Relaxed point defects in AgC2N3 (P3121)

Each is one defect in a periodic cell, named by the atoms that it adds and removes. Nearby atoms may have rearranged, and its site needn't be the most stable one. Unless it was free, the lattice is the bulk crystal's, which may come from another functional.

N in place of one Ag atom (Ag20C42N64, charge +2, atomic moments summing to 1.7 μB), loosely relaxed in r2SCAN+rVV10:
126
Lattice="-8.5362 2.957 0 -6.829 -5.9141 0 -1.7072 -2.957 23.8032" pbc="T T T"
Ag -12.272 -3.918 0.046
Ag -8.982 -3.888 0.011
Ag -5.533 -3.853 0.036
Ag -7.16 -1.058 0.065
Ag -10.661 -0.995 0.103
N -8.188 1.528 1.513
N -8.221 -4.444 1.824
N -13.288 -1.48 1.837
N -3.085 -1.491 1.792
N -11.585 -4.482 1.886
N -9.857 -1.505 1.922
N -6.478 -1.524 1.962
C -7.983 1.26 2.632
C -7.924 -4.738 2.918
C -13.035 -1.821 2.93
C -2.817 -1.798 2.891
C -11.328 -4.774 2.991
C -9.593 -1.801 3.024
C -6.198 -1.796 3.066
N -7.729 0.765 3.796
N -7.508 -5.207 4.044
N -2.456 -2.282 4.029
N -12.706 -2.346 4.06
N -4.142 0.674 4.137
N -9.194 -2.249 4.163
N -5.792 -2.213 4.215
C -7.746 1.343 4.924
C -7.664 -4.698 5.212
C -12.783 -1.765 5.208
C -2.5 -1.712 5.176
C -11.174 -4.731 5.294
C -9.388 -1.766 5.33
C -5.99 -1.736 5.38
N -7.657 1.061 6.119
N -7.758 -4.393 6.346
N -12.785 -1.397 6.322
N -2.462 -1.358 6.3
N -11.305 -4.433 6.431
N -9.473 -1.488 6.475
N -6.113 -1.469 6.529
N -7.688 1.015 7.319
Ag -9.208 -5.849 7.897
Ag -7.502 -3.115 8.045
Ag -11.166 -2.964 7.997
Ag -4.342 -3.158 8.074
Ag -9.527 -0.117 8.081
Ag -5.916 -0.043 8.163
N -4.508 -1.396 9.384
N -9.544 -4.468 9.498
N -6.143 -4.341 9.469
N -7.854 -1.584 9.526
N -1.184 -1.5 9.472
N -11.165 -1.441 9.546
N -12.878 -4.468 9.633
C -4.25 -1.196 10.53
C -7.632 -7.146 10.56
C -9.313 -4.232 10.634
C -5.915 -4.149 10.617
C -7.628 -1.348 10.667
C -10.983 -1.233 10.7
C -12.655 -4.249 10.773
N -7.164 -6.74 11.678
N -3.825 -0.871 11.683
N -8.959 -3.814 11.79
N -5.489 -3.844 11.791
N -7.257 -0.942 11.819
N -12.297 -3.85 11.935
N -10.643 -0.857 11.87
C -7.661 -7.062 12.828
C -4.318 -1.19 12.835
C -9.429 -4.177 12.935
C -6.003 -4.169 12.924
C -7.76 -1.253 12.967
C -11.146 -1.197 13.006
C -12.843 -4.171 13.057
N -7.999 -7.278 13.925
N -4.641 -1.394 13.94
N -9.744 -4.405 14.039
N -6.349 -4.366 14.027
N -13.219 -4.388 14.143
N -11.49 -1.414 14.103
N -8.09 -1.445 14.073
Ag -1.957 -1.824 15.743
Ag -5.453 -1.849 15.785
Ag -14.052 -4.854 15.946
Ag -10.554 -4.875 15.862
Ag -7.133 -4.863 15.855
Ag -12.29 -1.928 15.927
Ag -8.899 -1.903 15.913
N -2.965 -2.444 17.419
N -6.416 -2.44 17.515
N -11.508 -5.436 17.592
N -8.066 -5.406 17.605
N -14.983 -5.434 17.675
N -13.213 -2.52 17.666
N -9.83 -2.46 17.663
C -3.372 -2.615 18.506
C -6.75 -2.644 18.623
C -11.879 -5.616 18.691
C -8.424 -5.63 18.7
C -15.328 -5.642 18.777
C -13.562 -2.691 18.774
C -10.15 -2.693 18.768
N -3.985 -2.811 19.614
N -8.994 -5.888 19.819
N -12.455 -5.811 19.821
N -7.301 -2.874 19.758
N -5.585 -5.833 19.913
N -10.685 -2.963 19.902
N -9.055 0.037 19.908
C -3.45 -3.034 20.757
C -6.743 -3.071 20.897
C -15.304 -6.06 21.038
C -8.448 -6.053 20.968
C -11.885 -6.029 20.951
C -13.56 -3.104 21.045
C -10.115 -3.123 21.04
N -3.121 -3.238 21.861
N -11.515 -6.223 22.046
N -6.397 -3.255 22.003
N -14.931 -6.229 22.138
N -8.11 -6.213 22.081
N -13.208 -3.3 22.147
N -9.756 -3.273 22.15
Ag -10.784 -0.907 23.573
Ag -5.556 -3.867 23.778

N in place of one Ag atom (Ag20C42N64, charge -2), loosely relaxed in r2SCAN+rVV10:
126
Lattice="-8.5362 2.957 0 -6.829 -5.9141 0 -1.7072 -2.957 23.8032" pbc="T T T"
Ag -5.86 -3.783 0.069
Ag -10.81 -0.773 0.101
Ag -7.429 -0.811 0.127
Ag -4.073 -0.799 0.136
Ag -12.574 -3.801 0.17
N -7.829 1.433 1.277
N -8.092 -4.278 1.554
N -13.196 -1.374 1.664
N -11.34 -4.278 1.783
N -6.308 -1.484 1.76
N -9.71 -1.286 1.763
N -2.935 -1.32 1.795
C -7.761 1.301 2.48
C -7.805 -4.528 2.672
C -12.831 -1.571 2.768
C -11.166 -4.558 2.916
C -9.417 -1.593 2.86
C -6.052 -1.623 2.903
C -2.655 -1.569 2.915
N -7.661 0.963 3.673
N -7.371 -4.978 3.78
N -12.288 -1.908 3.871
N -8.992 -2.086 3.963
N -2.252 -1.995 4.047
N -10.849 -5.015 4.069
N -5.628 -1.971 4.058
C -7.37 1.734 4.75
C -7.412 -4.48 4.965
C -9.196 -1.612 5.144
C -12.542 -1.459 5.052
C -11.034 -4.455 5.216
C -2.407 -1.483 5.22
C -5.841 -1.442 5.215
N -7.684 1.627 5.926
N -7.394 -4.142 6.089
N -12.651 -1.142 6.176
N -11.122 -4.081 6.322
N -9.326 -1.323 6.272
N -5.937 -1.121 6.343
N -2.512 -1.16 6.351
N -14.615 -4.177 7.142
Ag -3.908 -2.85 7.826
Ag -7.892 -6.07 7.957
Ag -6.947 -3.284 7.999
Ag -11.115 -2.959 8.044
Ag -9.157 -0.248 8.021
Ag -6.107 0.295 7.951
N -8.94 -4.947 9.53
N -5.656 -4.702 9.54
N -7.327 -1.913 9.631
N -3.901 -1.877 9.665
N -10.894 -1.956 9.839
N -9.134 0.813 9.84
N -12.406 -4.9 9.887
C -8.995 -4.52 10.621
C -5.61 -4.395 10.675
C -7.325 -1.547 10.746
C -3.908 -1.485 10.765
C -10.833 -1.527 10.925
C -9.059 1.342 10.878
C -12.456 -4.444 10.961
N -8.979 -3.898 11.756
N -5.448 -3.906 11.868
N -7.242 -0.984 11.905
N -3.815 -0.923 11.925
N -7.211 -6.847 11.967
N -12.409 -3.83 12.1
N -10.665 -0.936 12.06
C -9.416 -4.283 12.892
C -5.977 -4.278 12.966
C -7.741 -1.368 13.017
C -4.323 -1.321 13.028
C -7.706 -7.187 13.097
C -12.871 -4.265 13.207
C -11.164 -1.299 13.179
N -9.734 -4.472 14.01
N -6.353 -4.483 14.063
N -8.101 -1.574 14.118
N -4.693 -1.542 14.124
N -8.07 -7.367 14.199
N -13.202 -4.532 14.305
N -11.512 -1.497 14.285
Ag -10.752 -4.983 15.726
Ag -7.389 -4.941 15.782
Ag -9.125 -2.089 15.833
Ag -5.765 -2.068 15.809
Ag -2.332 -1.987 15.847
Ag -14.345 -5.055 15.927
Ag -12.625 -2.063 15.92
N -11.724 -5.495 17.477
N -8.304 -5.446 17.564
N -3.281 -2.559 17.575
N -10.065 -2.542 17.615
N -6.66 -2.519 17.621
N -15.299 -5.527 17.672
N -13.521 -2.615 17.683
C -8.693 -5.662 18.649
C -12.124 -5.643 18.57
C -10.428 -2.738 18.713
C -7.013 -2.706 18.724
C -3.682 -2.721 18.664
C -5.354 -5.722 18.784
C -8.816 0.192 18.775
N -12.731 -5.8 19.691
N -9.293 -5.898 19.76
N -11 -2.945 19.845
N -4.293 -2.901 19.778
N -5.929 -5.883 19.922
N -7.581 -2.902 19.859
N -9.365 -0.023 19.915
C -12.176 -6.009 20.835
C -8.747 -6.1 20.91
C -3.747 -3.08 20.931
C -10.41 -3.152 20.973
C -13.872 -3.119 21.049
C -7.019 -3.115 20.998
C -8.733 -0.178 21.03
N -11.818 -6.201 21.932
N -8.403 -6.3 22.011
N -3.415 -3.242 22.04
N -15.112 -6.239 22.101
N -10.021 -3.354 22.06
N -13.478 -3.294 22.136
N -6.665 -3.317 22.097
Ag -11.034 -6.666 23.792
Ag -11.006 -0.829 23.778

N in place of one Ag atom (Ag20C42N64, charge +3, atomic moments summing to 0.8 μB), loosely relaxed in r2SCAN+rVV10:
126
Lattice="-8.5362 2.957 0 -6.829 -5.9141 0 -1.7072 -2.957 23.8032" pbc="T T T"
Ag -8.911 -3.834 0.039
Ag -3.741 -0.875 0.013
Ag -12.186 -3.883 0.064
Ag -5.4 -3.833 0.085
Ag -7.098 -1.026 0.074
Ag -10.544 -0.963 0.179
N -8.117 1.679 1.498
N -11.573 -4.433 1.935
N -8.226 -4.376 1.886
N -13.24 -1.417 1.93
N -3.087 -1.422 1.891
N -6.466 -1.518 1.962
N -9.826 -1.424 2.043
C -7.943 1.345 2.603
C -11.31 -4.697 3.045
C -7.939 -4.677 2.98
C -13.006 -1.758 3.026
C -2.846 -1.699 3.003
C -9.576 -1.722 3.147
C -6.199 -1.739 3.08
N -7.69 0.809 3.748
N -7.491 -5.121 4.107
N -10.889 -5.087 4.199
N -12.635 -2.242 4.162
N -2.429 -2.103 4.156
N -9.149 -2.123 4.299
N -5.758 -2.054 4.252
C -7.954 1.229 4.908
C -7.884 -4.799 5.283
C -13.031 -1.863 5.324
C -2.823 -1.78 5.325
C -11.339 -4.765 5.354
C -9.606 -1.808 5.45
C -6.237 -1.764 5.395
N -7.993 0.952 6.095
N -8.139 -4.611 6.426
N -11.647 -4.594 6.487
N -13.312 -1.674 6.457
N -6.565 -1.594 6.527
N -3.057 -1.614 6.481
N -9.919 -1.633 6.579
N -8.031 0.915 7.308
Ag -9.381 -5.886 7.897
Ag -4.443 -3.107 7.945
Ag -7.416 -3.146 8.017
Ag -11.431 -2.968 8.033
Ag -6.216 -0.014 8.126
Ag -9.726 -0.176 8.164
N -4.755 -1.303 9.28
N -9.807 -4.285 9.372
N -1.435 -1.379 9.405
N -6.411 -4.375 9.525
N -13.087 -4.298 9.511
N -8.057 -1.511 9.493
N -11.417 -1.253 9.504
C -4.421 -1.178 10.42
C -7.782 -7.092 10.472
C -9.469 -4.162 10.506
C -6.035 -4.198 10.632
C -7.75 -1.317 10.625
C -12.78 -4.214 10.654
C -11.14 -1.184 10.661
N -7.196 -6.801 11.566
N -3.893 -0.973 11.555
N -8.967 -3.918 11.654
N -12.292 -3.982 11.811
N -5.464 -3.993 11.768
N -10.666 -0.997 11.824
N -7.271 -0.993 11.764
C -7.64 -7.126 12.737
C -4.335 -1.267 12.735
C -9.423 -4.259 12.812
C -5.969 -4.252 12.925
C -7.728 -1.321 12.926
C -12.817 -4.251 12.957
C -11.141 -1.302 12.982
N -7.914 -7.361 13.847
N -9.704 -4.496 13.923
N -4.59 -1.468 13.858
N -6.293 -4.425 14.038
N -8.015 -1.546 14.038
N -13.149 -4.452 14.06
N -11.433 -1.528 14.092
Ag -5.326 -1.923 15.734
Ag -1.816 -1.896 15.673
Ag -10.395 -4.964 15.792
Ag -7.008 -4.952 15.877
Ag -13.904 -4.898 15.896
Ag -12.173 -2.028 15.937
Ag -8.753 -2.004 15.891
N -2.782 -2.489 17.368
N -6.233 -2.484 17.502
N -14.763 -5.495 17.646
N -11.285 -5.478 17.566
N -7.873 -5.471 17.65
N -13.031 -2.57 17.715
N -9.644 -2.523 17.659
C -3.205 -2.613 18.455
C -6.563 -2.631 18.621
C -11.664 -5.599 18.671
C -8.253 -5.617 18.75
C -15.126 -5.627 18.753
C -13.385 -2.701 18.827
C -9.988 -2.671 18.771
N -3.829 -2.751 19.565
N -12.247 -5.711 19.808
N -7.109 -2.773 19.773
N -15.694 -5.764 19.895
N -8.84 -5.767 19.883
N -10.545 -2.825 19.917
N -5.409 -5.79 19.973
C -3.297 -2.953 20.713
C -11.713 -5.964 20.947
C -6.568 -3.022 20.909
C -15.132 -6.004 21.021
C -8.295 -5.991 21.022
C -13.395 -3.065 21.107
C -9.989 -3.038 21.052
N -2.973 -3.125 21.824
N -6.24 -3.232 22.017
N -14.779 -6.207 22.123
N -11.386 -6.18 22.052
N -7.959 -6.179 22.131
N -13.056 -3.257 22.215
N -9.645 -3.213 22.162
Ag -10.582 -0.744 23.515

N in place of one Ag atom (Ag20C42N64, charge +1, atomic moments summing to 0.9 μB), loosely relaxed in r2SCAN+rVV10:
126
Lattice="-8.5362 2.957 0 -6.829 -5.9141 0 -1.7072 -2.957 23.8032" pbc="T T T"
Ag -12.315 -3.92 0.04
Ag -5.561 -3.855 0.039
Ag -10.667 -0.978 0.092
Ag -7.21 -1.02 0.065
N -8.191 1.523 1.569
N -8.226 -4.442 1.78
N -13.277 -1.489 1.814
N -3.077 -1.496 1.789
N -11.599 -4.491 1.863
N -9.854 -1.504 1.897
N -6.487 -1.527 1.918
C -7.988 1.261 2.69
C -7.935 -4.731 2.877
C -13.024 -1.819 2.911
C -2.811 -1.804 2.889
C -11.341 -4.776 2.97
C -9.593 -1.803 2.999
C -6.195 -1.804 3.019
N -7.748 0.748 3.852
N -7.525 -5.205 4
N -12.681 -2.333 4.038
N -2.455 -2.292 4.024
N -9.208 -2.263 4.138
N -4.156 0.678 4.118
N -5.794 -2.245 4.159
C -7.754 1.396 4.958
C -7.658 -4.671 5.164
C -12.789 -1.758 5.188
C -2.493 -1.704 5.166
C -11.178 -4.69 5.263
C -9.399 -1.747 5.294
C -5.928 -1.72 5.318
N -7.663 1.033 6.147
N -7.726 -4.332 6.286
N -12.809 -1.386 6.299
N -2.452 -1.324 6.279
N -11.307 -4.353 6.385
N -9.5 -1.424 6.423
N -5.986 -1.401 6.452
N -7.686 0.968 7.336
Ag -9.272 -5.886 7.902
Ag -11.142 -2.98 8.007
Ag -7.529 -3.168 8.062
Ag -4.426 -3.247 8.101
Ag -9.54 -0.138 8.099
Ag -5.866 -0.091 8.165
N -4.482 -1.491 9.43
N -9.517 -4.528 9.529
N -6.1 -4.413 9.52
N -7.824 -1.607 9.539
N -1.149 -1.579 9.536
N -12.826 -4.515 9.631
N -11.14 -1.501 9.572
C -7.604 -7.178 10.609
C -4.224 -1.254 10.567
C -9.29 -4.246 10.653
C -5.868 -4.202 10.661
C -10.965 -1.263 10.719
C -7.611 -1.331 10.67
C -12.624 -4.265 10.766
N -7.162 -6.717 11.722
N -3.809 -0.88 11.712
N -5.449 -3.865 11.833
N -8.941 -3.791 11.8
N -7.26 -0.886 11.818
N -12.288 -3.834 11.924
N -10.64 -0.85 11.882
C -7.65 -7.05 12.87
C -9.41 -4.149 12.944
C -4.304 -1.192 12.863
C -12.828 -4.158 13.047
C -5.975 -4.177 12.962
C -11.136 -1.19 13.018
C -7.745 -1.22 12.965
N -7.991 -7.269 13.967
N -9.732 -4.373 14.047
N -4.631 -1.387 13.969
N -13.199 -4.373 14.135
N -6.329 -4.366 14.063
N -11.475 -1.402 14.119
N -8.065 -1.426 14.072
Ag -5.48 -1.868 15.783
Ag -1.988 -1.83 15.759
Ag -14.069 -4.851 15.917
Ag -10.56 -4.86 15.85
Ag -7.165 -4.873 15.861
Ag -12.312 -1.927 15.918
Ag -8.914 -1.896 15.887
N -6.412 -2.436 17.533
N -2.971 -2.438 17.454
N -11.51 -5.422 17.58
N -8.082 -5.403 17.618
N -9.828 -2.446 17.649
N -14.977 -5.422 17.66
N -13.224 -2.503 17.665
C -3.375 -2.615 18.54
C -6.756 -2.638 18.638
C -11.892 -5.601 18.674
C -8.45 -5.619 18.71
C -15.331 -5.624 18.758
C -13.58 -2.676 18.769
C -10.163 -2.671 18.75
N -3.984 -2.812 19.651
N -9.029 -5.859 19.831
N -12.479 -5.792 19.8
N -7.314 -2.859 19.772
N -5.609 -5.815 19.907
N -10.712 -2.92 19.883
N -9.066 0.069 19.889
C -3.439 -3.041 20.789
C -11.911 -6.025 20.928
C -6.752 -3.075 20.906
C -15.315 -6.061 21.014
C -8.473 -6.056 20.97
C -13.578 -3.101 21.033
C -10.139 -3.114 21.015
N -3.098 -3.248 21.889
N -11.544 -6.232 22.021
N -6.399 -3.273 22.006
N -14.94 -6.258 22.108
N -8.121 -6.24 22.074
N -13.218 -3.309 22.129
N -9.775 -3.293 22.117
Ag -10.767 -0.864 23.631
Ag -10.73 -6.827 23.8
Ag -5.576 -3.868 23.793

N in place of one Ag atom (Ag20C42N64, charge -1, atomic moments summing to 0.7 μB), loosely relaxed in r2SCAN+rVV10:
126
Lattice="-8.5362 2.957 0 -6.829 -5.9141 0 -1.7072 -2.957 23.8032" pbc="T T T"
Ag -5.79 -3.796 -0.001
Ag -7.42 -0.887 0.037
Ag -12.492 -3.785 0.092
Ag -10.809 -0.79 0.078
Ag -3.996 -0.813 0.101
N -7.948 1.513 1.534
N -8.162 -4.28 1.598
N -13.25 -1.365 1.684
N -6.377 -1.418 1.737
N -11.463 -4.32 1.795
N -9.766 -1.295 1.766
N -2.951 -1.34 1.807
C -7.853 -4.537 2.704
C -7.74 1.319 2.681
C -12.883 -1.587 2.78
C -11.189 -4.594 2.904
C -9.465 -1.613 2.855
C -6.077 -1.643 2.85
C -2.656 -1.604 2.916
N -7.412 -4.991 3.81
N -12.361 -1.964 3.884
N -7.478 0.93 3.871
N -10.794 -5.04 4.04
N -9.041 -2.099 3.962
N -2.256 -2.058 4.041
N -5.644 -2.049 3.986
C -7.52 1.787 4.888
C -7.439 -4.48 4.991
C -9.168 -1.577 5.134
C -12.558 -1.476 5.06
C -5.779 -1.48 5.132
C -10.929 -4.471 5.188
C -2.28 -1.5 5.205
N -7.401 -4.137 6.111
N -7.535 1.627 6.118
N -12.632 -1.147 6.181
N -5.829 -1.094 6.237
N -11.001 -4.078 6.288
N -9.221 -1.237 6.252
N -2.263 -1.14 6.324
N -14.481 -4.116 7.301
Ag -4.021 -3.029 7.932
Ag -7.959 -6.097 8.019
Ag -7.17 -3.208 7.978
Ag -5.78 -0.046 8.026
Ag -10.984 -3.049 8.068
Ag -9.237 -0.332 8.098
N -9.08 -4.872 9.523
N -5.821 -4.684 9.505
N -7.466 -1.858 9.611
N -3.988 -1.893 9.653
N -12.515 -4.897 9.8
N -10.939 -1.942 9.804
N -9.262 0.91 9.785
C -9.082 -4.469 10.628
C -5.718 -4.384 10.639
C -7.423 -1.503 10.731
C -3.97 -1.491 10.752
C -9.143 1.383 10.849
C -12.521 -4.454 10.882
C -10.875 -1.519 10.893
N -9.013 -3.869 11.769
N -5.495 -3.914 11.827
N -7.299 -0.948 11.885
N -3.861 -0.91 11.899
N -7.245 -6.853 11.954
N -12.433 -3.843 12.016
N -10.707 -0.923 12.022
C -9.454 -4.259 12.905
C -6.012 -4.27 12.94
C -7.776 -1.337 13.009
C -4.354 -1.309 13.013
C -7.743 -7.189 13.087
C -12.897 -4.258 13.133
C -11.197 -1.292 13.147
N -9.774 -4.461 14.017
N -6.38 -4.472 14.039
N -8.121 -1.556 14.11
N -4.718 -1.538 14.107
N -8.105 -7.375 14.188
N -13.232 -4.51 14.231
N -11.544 -1.5 14.248
Ag -10.758 -4.969 15.741
Ag -7.369 -4.928 15.779
Ag -9.106 -2.069 15.841
Ag -5.732 -2.067 15.828
Ag -14.301 -5.022 15.908
Ag -12.608 -2.049 15.913
Ag -2.314 -1.985 15.873
N -11.717 -5.482 17.486
N -8.288 -5.44 17.552
N -10.04 -2.534 17.614
N -6.621 -2.52 17.633
N -3.25 -2.546 17.609
N -15.244 -5.512 17.662
N -13.499 -2.593 17.675
C -12.112 -5.638 18.579
C -8.675 -5.648 18.639
C -10.415 -2.723 18.708
C -6.978 -2.705 18.735
C -3.636 -2.721 18.701
C -5.337 -5.709 18.772
C -8.76 0.204 18.764
N -12.711 -5.805 19.703
N -9.27 -5.876 19.754
N -10.993 -2.924 19.839
N -4.228 -2.912 19.824
N -5.914 -5.881 19.907
N -7.542 -2.9 19.873
N -9.309 -0.015 19.904
C -12.148 -6.016 20.839
C -8.721 -6.08 20.899
C -13.856 -3.118 21.031
C -10.407 -3.127 20.967
C -6.974 -3.109 21.008
C -3.654 -3.106 20.958
C -8.698 -0.177 21.025
N -11.784 -6.21 21.934
N -8.379 -6.276 22.002
N -15.116 -6.246 22.111
N -13.461 -3.294 22.119
N -10.023 -3.315 22.057
N -6.61 -3.302 22.106
N -3.288 -3.282 22.055
Ag -10.934 -6.683 23.739
Ag -10.877 -0.85 23.798

N in place of one C atom (Ag21C41N64, charge +1), loosely relaxed in r2SCAN+rVV10:
126
Lattice="-8.5362 2.957 0 -6.829 -5.9141 0 -1.7072 -2.957 23.8032" pbc="T T T"
N -6.46 -1.491 1.748
N -11.564 -4.461 1.755
N -8.174 -4.439 1.761
N -13.309 -1.513 1.767
N -9.858 -1.518 1.775
N -3.047 -1.504 1.756
N -8.185 1.482 1.771
C -6.117 -1.722 2.843
C -2.686 -1.726 2.848
C -11.215 -4.683 2.85
C -7.839 -4.618 2.859
C -12.924 -1.726 2.852
C -9.5 -1.743 2.866
C -7.81 1.237 2.853
N -10.736 -5.075 3.98
N -7.352 -5.05 4.003
N -12.444 -2.11 3.984
N -9.023 -2.146 3.994
N -5.677 -2.143 3.978
N -2.199 -2.108 3.977
N -7.33 0.84 3.978
N -7.473 -4.374 5.045
C -10.835 -4.47 5.11
C -12.562 -1.502 5.108
C -9.122 -1.54 5.127
C -5.751 -1.53 5.108
C -2.287 -1.493 5.1
C -7.421 1.449 5.105
N -7.441 -3.999 6.117
N -10.822 -4.051 6.206
N -14.261 -4.025 6.193
N -12.604 -1.084 6.203
N -9.122 -1.142 6.229
N -5.758 -1.135 6.212
N -2.27 -1.05 6.187
Ag -10.891 -2.95 7.937
Ag -3.952 -2.938 7.928
Ag -9.202 -6.065 8.024
Ag -9.092 -0.103 7.997
Ag -5.762 -0.071 7.967
Ag -14.141 -3.155 8.057
Ag -7.307 -3.526 8.236
N -12.601 -4.773 9.64
N -9.12 -4.77 9.646
N -7.481 -1.815 9.572
N -4.006 -1.809 9.648
N -5.777 -4.771 9.657
N -10.912 -1.842 9.67
N -9.16 1.139 9.651
C -12.585 -4.383 10.749
C -7.459 -1.432 10.686
C -9.154 -4.388 10.76
C -5.726 -4.402 10.776
C -10.885 -1.429 10.768
C -4.016 -1.407 10.752
C -9.151 1.528 10.76
N -7.353 -0.84 11.816
N -7.346 -6.746 11.889
N -12.485 -3.79 11.879
N -9.082 -3.793 11.887
N -5.595 -3.83 11.904
N -10.771 -0.825 11.894
N -3.936 -0.804 11.879
C -7.823 -7.136 13.02
C -12.956 -4.189 13.009
C -9.544 -4.182 13.023
C -6.095 -4.199 13.034
C -11.238 -1.218 13.027
C -7.821 -1.225 12.951
C -4.41 -1.202 13.007
N -8.169 -1.438 14.049
N -8.185 -7.356 14.111
N -13.31 -4.422 14.1
N -9.899 -4.4 14.116
N -6.468 -4.411 14.122
N -11.593 -1.445 14.119
N -4.775 -1.435 14.094
Ag -9.046 -1.938 15.836
Ag -14.198 -4.94 15.873
Ag -10.784 -4.915 15.888
Ag -7.361 -4.919 15.897
Ag -12.48 -1.965 15.894
Ag -2.252 -1.958 15.881
Ag -5.664 -1.938 15.868
N -15.129 -5.478 17.621
N -11.72 -5.474 17.622
N -8.308 -5.481 17.628
N -13.427 -2.528 17.627
N -9.983 -2.508 17.579
N -6.587 -2.519 17.606
N -3.184 -2.524 17.62
C -15.497 -5.684 18.714
C -12.087 -5.679 18.715
C -8.673 -5.687 18.723
C -5.252 -5.692 18.723
C -10.348 -2.714 18.675
C -6.954 -2.725 18.7
C -3.55 -2.728 18.714
N -12.662 -5.898 19.843
N -7.527 -2.95 19.827
N -4.122 -2.951 19.843
N -10.921 -2.94 19.803
N -9.242 0.009 19.843
N -9.244 -5.909 19.852
N -5.818 -5.916 19.855
C -10.357 -3.157 20.934
C -12.089 -6.128 20.966
C -8.671 -6.131 20.977
C -13.778 -3.179 20.979
C -6.957 -3.175 20.955
C -3.55 -3.17 20.969
C -8.67 -0.213 20.969
N -10.005 -3.357 22.036
N -11.727 -6.336 22.063
N -8.31 -6.333 22.076
N -13.413 -3.38 22.077
N -6.597 -3.38 22.052
N -3.188 -3.367 22.068
N -8.308 -0.415 22.067
Ag -10.714 -6.95 23.748
Ag -7.275 -6.922 23.756
Ag -12.441 -3.958 23.798
Ag -5.651 -3.972 23.781
Ag -9.032 -3.918 23.765
Ag -10.735 -1.047 23.76
Ag -7.338 -1.007 23.783

Ag in place of one N atom (Ag22C42N62, charge +2), loosely relaxed in r2SCAN+rVV10:
126
Lattice="-8.5362 2.957 0 -6.829 -5.9141 0 -1.7072 -2.957 23.8032" pbc="T T T"
Ag -8.562 -4.128 0.2
N -6.465 -1.514 1.638
N -11.412 -4.413 1.694
N -13.249 -1.483 1.664
N -9.842 -1.419 1.717
N -8.101 1.498 1.651
N -2.987 -1.421 1.764
N -7.971 -4.454 2.27
C -6.126 -1.748 2.733
C -7.804 1.184 2.736
C -11.156 -4.684 2.802
C -13.005 -1.779 2.769
C -9.613 -1.672 2.836
C -2.654 -1.666 2.859
C -7.885 -4.447 3.434
N -12.71 -2.259 3.93
N -5.683 -2.144 3.879
N -7.426 0.733 3.888
N -10.776 -5.122 3.958
N -9.309 -2.135 3.998
N -2.165 -2.039 3.993
N -7.771 -4.426 4.727
C -5.837 -1.572 5.011
C -7.574 1.357 4.992
C -10.931 -4.552 5.087
C -12.74 -1.64 5.053
C -9.27 -1.556 5.135
C -2.445 -1.583 5.159
C -7.782 -4.261 5.904
N -14.483 -4.114 6.082
N -5.903 -1.179 6.123
N -10.984 -4.189 6.207
N -12.757 -1.236 6.159
N -2.591 -1.28 6.286
N -9.167 -1.234 6.262
Ag -5.963 0.544 7.509
Ag -14.41 -2.94 7.794
Ag -8.058 -3.839 7.917
Ag -3.408 -3.372 7.969
Ag -10.936 -3.11 7.974
Ag -9.031 -0.088 7.958
Ag -5.866 -2.103 8.133
Ag -2.585 -0.421 8.19
N -7.738 -2.129 9.416
N -12.701 -4.81 9.542
N -5.883 -4.741 9.496
N -4.117 -1.93 9.589
N -10.974 -1.844 9.617
N -9.257 1.157 9.577
N -9.276 -4.837 9.687
C -7.68 -1.674 10.512
C -5.835 -4.397 10.624
C -12.679 -4.417 10.651
C -10.936 -1.462 10.733
C -4.112 -1.525 10.704
C -9.191 1.518 10.697
C -9.31 -4.503 10.824
N -7.556 -1.02 11.595
N -7.338 -6.784 11.829
N -12.549 -3.85 11.792
N -5.692 -3.834 11.759
N -3.994 -0.93 11.82
N -10.8 -0.875 11.852
N -9.238 -3.946 11.962
C -7.92 -1.337 12.793
C -13.009 -4.253 12.927
C -6.151 -4.214 12.905
C -7.829 -7.158 12.962
C -11.273 -1.256 12.99
C -4.465 -1.291 12.968
C -9.688 -4.313 13.114
N -8.198 -1.488 13.918
N -8.207 -7.372 14.047
N -13.358 -4.498 14.016
N -6.496 -4.427 14
N -11.625 -1.485 14.079
N -4.832 -1.498 14.055
N -10.032 -4.523 14.213
Ag -14.124 -4.972 15.845
Ag -7.294 -4.887 15.828
Ag -8.961 -1.925 15.773
Ag -12.478 -1.983 15.853
Ag -2.189 -1.956 15.854
Ag -5.643 -1.916 15.874
Ag -10.865 -4.997 16.052
N -8.257 -5.453 17.547
N -9.941 -2.519 17.489
N -15.042 -5.48 17.602
N -13.414 -2.526 17.575
N -6.555 -2.483 17.615
N -3.127 -2.536 17.575
N -11.692 -5.509 17.873
C -10.316 -2.664 18.592
C -15.422 -5.668 18.694
C -8.604 -5.65 18.65
C -13.767 -2.734 18.672
C -6.919 -2.687 18.709
C -3.508 -2.703 18.67
C -11.956 -5.692 19.002
N -10.895 -2.819 19.727
N -9.16 -5.867 19.787
N -5.789 -5.932 19.802
N -7.487 -2.917 19.837
N -4.088 -2.888 19.802
N -9.173 0.04 19.823
N -12.432 -5.88 20.18
C -8.585 -6.062 20.913
C -13.741 -3.111 20.934
C -10.34 -3.064 20.856
C -3.509 -3.083 20.928
C -6.905 -3.104 20.965
C -8.612 -0.159 20.957
C -11.845 -6.11 21.294
N -8.228 -6.23 22.019
N -9.997 -3.271 21.96
N -3.139 -3.252 22.03
N -13.372 -3.235 22.042
N -15.096 -6.247 22.068
N -6.535 -3.274 22.067
N -11.486 -6.302 22.404
Ag -8.995 -3.94 23.633
Ag -13.985 -6.889 23.684
Ag -7.201 -6.897 23.656
Ag -12.361 -3.853 23.713
Ag -5.506 -3.929 23.729
Ag -10.639 -0.962 23.661
